Relaxed structures: Ge/Si0.875Sn0.125 on Si(001)

Each layer is strained to the substrate's lattice, and an alloy is one quasirandom cell.

A superlattice of the two layers (Ge48Si43Sn5), relaxed in r2SCAN:
96
Lattice="7.682 0 0 0 7.682 0 0 0 34.4362" pbc="T T T"
Ge 7.67 3.837 0.648
Ge 7.665 0.01 0.658
Ge 3.846 3.967 0.75
Ge 3.851 7.563 0.762
Ge 1.893 3.862 2.152
Ge 5.784 3.868 2.169
Ge 1.892 7.665 2.155
Ge 5.784 7.658 2.181
Ge 1.923 1.923 3.597
Ge 5.756 1.925 3.605
Ge 1.881 5.762 3.639
Ge 5.797 5.76 3.659
Ge 0 1.922 5.068
Ge 3.838 1.922 5.072
Ge 0.003 5.761 5.137
Ge 3.835 5.761 5.068
Ge 3.838 3.843 6.537
Ge 3.839 7.681 6.536
Ge 0.001 0.017 6.558
Ge 0.001 3.825 6.559
Ge 1.925 0.004 8.01
Ge 5.756 0.004 8.008
Ge 1.925 3.836 8.009
Ge 5.756 3.836 8.008
Ge 1.924 1.921 9.472
Ge 5.758 1.92 9.473
Ge 1.921 5.76 9.467
Ge 5.761 5.761 9.468
Ge 0.002 1.92 10.931
Ge 3.839 1.92 10.93
Ge 0.002 5.759 10.931
Ge 3.84 5.759 10.932
Ge 0.004 0 12.392
Ge 3.837 0.003 12.387
Ge 0.003 3.839 12.397
Ge 3.84 3.835 12.392
Ge 5.758 0.005 13.84
Ge 1.925 0.003 13.858
Ge 1.926 3.833 13.861
Ge 5.758 3.832 13.852
Ge 1.92 1.916 15.334
Ge 5.766 1.911 15.317
Ge 1.937 5.76 15.311
Ge 5.747 5.765 15.286
Ge 7.67 5.763 16.725
Ge 3.852 1.911 16.793
Ge 7.676 1.91 16.802
Ge 3.856 5.763 16.789
Si 3.865 3.838 18.19
Si 7.663 3.877 18.15
Si 7.678 7.636 18.175
Si 3.853 7.676 18.213
Si 1.906 3.87 19.476
Si 1.907 7.64 19.539
Si 5.784 3.855 19.567
Si 5.785 7.653 19.571
Si 1.805 1.945 20.772
Si 5.884 1.914 20.89
Si 1.937 5.719 20.925
Si 5.754 5.753 20.985
Si 0.064 1.941 22.303
Sn 3.788 1.938 22.308
Si 0.033 5.731 22.295
Si 3.817 5.719 22.366
Si 0.148 7.664 23.602
Si 0.039 3.853 23.717
Si 3.686 7.571 23.759
Si 3.825 3.922 23.874
Sn 5.803 0.063 25.086
Si 5.816 3.797 25.1
Si 1.885 3.877 25.208
Si 1.865 7.634 25.198
Si 1.81 1.917 26.504
Si 5.895 2.049 26.603
Si 1.892 5.757 26.655
Sn 5.758 5.663 26.781
Sn 3.825 1.945 28.048
Si 0.039 1.953 28.047
Si 3.677 5.749 28.194
Si 0.142 5.754 28.171
Si 0.026 0.014 29.446
Si 0.058 3.847 29.49
Si 3.784 3.928 29.63
Si 3.811 7.605 29.587
Si 5.802 7.645 30.848
Si 5.802 3.887 30.853
Si 1.874 7.681 30.91
Si 1.875 3.852 30.967
Si 5.871 1.924 32.145
Si 1.804 1.911 32.245
Si 1.888 5.779 32.324
Si 5.791 5.767 32.293
Sn 3.865 1.918 33.676
Si 7.652 1.918 33.657
Si 3.846 5.771 33.658
Si 7.672 5.77 33.697
